Relaxed surfaces of Te5Cu5Sb4 (Imm2)

Miller indices refer to the conventional cell with roughly a = 29.9 Å, b = 4.3 Å, c = 6.1 Å. A slab's termination, or an adsorbate's site, needn't be the most stable one. Unless it was free, the lattice is the bulk crystal's, which may come from another functional.

A (100) slab (5 Cu, 4 Sb and 5 Te atoms), relaxed in RPBE:
14
Lattice="4.4054 0 0 0 6.2435 0 0 0 27.5075" pbc="T T F"
Te 2.203 2.21 7.079
Cu 0 3.334 7.637
Sb 0 5.381 9.222
Sb 2.203 1.048 9.692
Te 0 4.01 11.724
Cu 2.203 2.61 11.808
Te 2.203 0.913 13.754
Cu 0 5.752 13.754
Cu 2.203 2.61 15.7
Te 0 4.01 15.784
Sb 2.203 1.048 17.815
Sb 0 5.381 18.285
Cu 0 3.334 19.87
Te 2.203 2.21 20.428

A (100) slab with F added as an adsorbate (10 Cu, 1 F, 8 Sb and 10 Te atoms), relaxed in RPBE with the first 16 atoms held:
29
Lattice="4.4054 6.2435 0 -4.4054 6.2435 0 0 0 27.5075" pbc="T T F"
Te -2.203 8.453 5.829
Te 2.203 8.453 5.829
Cu 0 3.334 6.387
Cu 0 9.578 6.387
Sb 0 5.381 7.972
Sb 0 11.624 7.972
Sb -2.203 7.291 8.442
Sb 2.203 7.291 8.442
Te 0 4.01 10.474
Te 0 10.254 10.474
Cu -2.203 8.854 10.558
Cu 2.203 8.854 10.558
Cu 0 5.752 12.504
Te -2.203 7.157 12.504
Te 2.203 7.157 12.504
Cu 0 11.996 12.504
Cu -2.248 8.879 14.449
Cu 2.248 8.879 14.449
Te 0 4.055 14.514
Te 0 10.254 14.528
Sb -2.156 7.305 16.584
Sb 2.156 7.305 16.584
Sb 0 11.692 16.999
Sb 0 5.41 17.331
Cu 0 3.191 18.649
Cu 0 9.683 18.59
Te -2.162 8.506 19.162
Te 2.162 8.506 19.162
F 0 6.036 19.296
